Relaxed structures: In0.125Ga0.875Sb/AlSb on In0.125Ga0.875Sb(001)

Each layer is strained to the substrate's lattice, and an alloy is one quasirandom cell.

A superlattice of the two layers (Al24Ga20In4Sb48), relaxed in r2SCAN:
96
Lattice="8.713 0 0 0 8.713 0 0 0 37.0026" pbc="T T T"
Ga 0.024 4.38 0.758
Ga 4.336 4.376 0.765
In 0.024 8.696 0.755
Ga 4.33 8.694 0.764
Sb 6.539 4.447 2.238
Sb 2.179 4.361 2.329
Sb 6.446 8.62 2.315
Sb 2.262 0.002 2.407
Ga 2.196 2.198 3.89
In 6.524 2.197 3.874
Ga 2.193 6.52 3.889
Ga 6.52 6.515 3.881
Sb 4.358 6.519 5.425
Sb 8.712 6.534 5.402
Sb 0.085 2.178 5.476
Sb 4.277 2.188 5.501
Ga 0.014 4.372 6.96
Ga 4.344 4.371 6.965
Ga 0.014 8.697 6.962
Ga 4.344 8.694 6.968
Sb 6.536 0 8.48
Sb 2.191 4.37 8.479
Sb 6.523 4.356 8.458
Sb 2.178 8.7 8.501
Ga 2.193 2.192 9.997
Ga 6.52 2.192 9.996
Ga 2.192 6.522 9.996
Ga 6.518 6.521 9.994
Sb 0 2.262 11.482
Sb 0.01 6.455 11.461
Sb 4.342 6.536 11.533
Sb 4.356 2.177 11.554
Ga 0.02 4.372 13.067
Ga 4.343 4.37 13.067
In 0.018 8.703 13.087
Ga 4.337 8.7 13.073
Sb 2.183 4.357 14.628
Sb 6.536 4.438 14.551
Sb 6.439 8.627 14.644
Sb 2.271 0.004 14.719
Ga 2.203 2.202 16.198
In 6.517 2.202 16.208
Ga 2.199 6.514 16.191
Ga 6.515 6.508 16.19
Sb 0.002 6.531 17.698
Sb 4.356 6.506 17.743
Sb 0.096 2.18 17.79
Sb 4.265 2.2 17.837
Al 0.021 4.377 19.283
Al 4.338 4.377 19.336
Al 0.021 8.69 19.276
Al 4.338 8.688 19.288
Sb 6.549 4.358 20.821
Sb 2.176 8.687 20.845
Sb 6.539 8.71 20.803
Sb 2.165 4.38 20.865
Al 2.174 2.173 22.362
Al 6.539 2.173 22.353
Al 2.174 6.538 22.41
Al 6.539 6.538 22.359
Sb 4.359 2.177 23.895
Sb 8.711 2.175 23.901
Sb 4.369 6.535 23.914
Sb 8.7 6.536 23.92
Al 4.36 0.004 25.443
Al 8.709 0.004 25.445
Al 4.36 4.352 25.444
Al 8.709 4.352 25.446
Sb 2.176 0 26.976
Sb 6.536 0.002 26.981
Sb 2.177 4.356 26.981
Sb 6.535 4.354 26.987
Al 2.174 2.174 28.517
Al 6.538 2.174 28.518
Al 2.174 6.538 28.519
Al 6.538 6.538 28.519
Sb 4.358 2.166 30.043
Sb 4.357 6.547 30.049
Sb 8.71 2.176 30.061
Sb 8.712 6.537 30.067
Al 4.36 0.004 31.604
Al 8.708 0.004 31.61
Al 4.36 4.353 31.554
Al 8.707 4.353 31.6
Sb 2.18 0.014 33.141
Sb 2.202 4.344 33.097
Sb 6.509 4.354 33.117
Sb 6.531 0.004 33.159
Al 2.197 6.516 34.627
Al 2.198 2.199 34.678
Al 6.512 2.198 34.685
Al 6.511 6.517 34.675
Sb 0.021 6.446 36.127
Sb 0.002 2.272 36.171
Sb 4.328 6.534 36.218
Sb 4.352 2.18 36.261
